Relaxed structures: Ge/Ge0.96875Sn0.03125 on Si0.3125Ge0.6875(001)

Each layer is strained to the substrate's lattice, and an alloy is one quasirandom cell.

Bulk Ge0.96875Sn0.03125, strained in its (001) plane (Ge0.96875Sn0.03125), relaxed in r2SCAN+rVV10:
{"group": "P-4m2", "cell": {"a": 7.894, "c": 11.506}, "sites": [["Ge", "1a", 0, 0, 0], ["Ge", "1b", 0.5, 0.5, 0], ["Ge", "1d", 0, 0, 0.5], ["Ge", "2g", 0, 0.5, 0.0001], ["Ge", "2g", 0, 0.5, 0.499], ["Ge", "4j", 0, 0.2478, 0.1231], ["Ge", "4j", 0, 0.2501, 0.6246], ["Ge", "4k", 0.2394, 0.5, 0.368], ["Ge", "4k", 0.2499, 0.5, 0.8751], ["Ge", "8l", 0.2477, 0.248, 0.752], ["Sn", "1c", 0.5, 0.5, 0.5]]}

A superlattice of the two layers (95 Ge and 1 Sn atoms), relaxed in r2SCAN:
96
Lattice="7.8941 0 0 0 7.8941 0 0 0 34.3673" pbc="T T T"
Ge 3.948 0 0.698
Ge 7.893 0 0.698
Ge 3.948 3.947 0.701
Ge 7.893 3.947 0.701
Ge 1.974 0 2.126
Ge 5.921 0 2.127
Ge 1.974 3.947 2.126
Ge 5.921 3.947 2.126
Ge 1.974 1.974 3.555
Ge 5.921 1.974 3.555
Ge 1.974 5.92 3.555
Ge 5.921 5.92 3.555
Ge 0 1.973 4.983
Ge 3.947 1.973 4.983
Ge 0 5.921 4.983
Ge 3.947 5.921 4.983
Ge 0 0 6.41
Ge 3.948 0 6.41
Ge 0 3.947 6.409
Ge 3.947 3.947 6.409
Ge 1.974 0 7.836
Ge 5.921 0 7.837
Ge 1.974 3.947 7.836
Ge 5.921 3.947 7.836
Ge 1.974 1.973 9.263
Ge 5.921 1.973 9.263
Ge 1.974 5.921 9.263
Ge 5.921 5.921 9.263
Ge 0 1.973 10.691
Ge 3.947 1.973 10.691
Ge 0 5.921 10.691
Ge 3.947 5.921 10.691
Ge 0.001 0 12.12
Ge 3.946 0 12.12
Ge 0.001 3.947 12.119
Ge 3.946 3.947 12.119
Ge 5.921 0 13.548
Ge 1.974 3.947 13.548
Ge 5.921 3.947 13.546
Ge 1.974 0 13.551
Ge 1.974 1.975 14.979
Ge 5.921 1.975 14.975
Ge 1.974 5.919 14.979
Ge 5.921 5.919 14.975
Ge 3.95 1.977 16.405
Ge 7.891 1.977 16.405
Ge 3.95 5.917 16.405
Ge 7.891 5.917 16.405
Ge 3.954 0 17.825
Ge 7.887 0 17.825
Ge 3.949 3.947 17.839
Ge 7.892 3.947 17.839
Ge 1.974 0 19.229
Ge 5.921 0 19.266
Ge 1.974 3.947 19.268
Ge 5.921 3.947 19.274
Ge 1.974 1.95 20.671
Ge 5.921 1.971 20.704
Ge 1.974 5.944 20.671
Ge 5.921 5.923 20.704
Ge 0.017 1.953 22.116
Ge 3.93 1.953 22.116
Ge 0.017 5.941 22.116
Ge 3.93 5.941 22.116
Ge 0.086 3.947 23.497
Ge 3.861 3.947 23.497
Ge 0 0 23.585
Ge 3.947 0 23.585
Ge 1.974 0 25.019
Ge 5.921 0 25.031
Ge 1.974 3.947 25.008
Sn 5.921 3.947 25.02
Ge 5.921 1.888 26.544
Ge 1.974 1.973 26.453
Ge 1.974 5.921 26.453
Ge 5.921 6.006 26.544
Ge 0.021 1.956 27.925
Ge 3.926 1.956 27.925
Ge 0.021 5.938 27.925
Ge 3.926 5.938 27.925
Ge 0.001 3.947 29.338
Ge 3.946 3.947 29.338
Ge 0.022 0 29.37
Ge 3.925 0 29.37
Ge 1.974 0 30.809
Ge 5.921 0 30.776
Ge 1.974 3.947 30.776
Ge 5.921 3.947 30.772
Ge 1.974 1.98 32.218
Ge 5.921 1.975 32.207
Ge 1.974 5.914 32.218
Ge 5.921 5.919 32.207
Ge 3.948 1.975 33.639
Ge 7.893 1.975 33.639
Ge 3.948 5.919 33.639
Ge 7.893 5.919 33.639
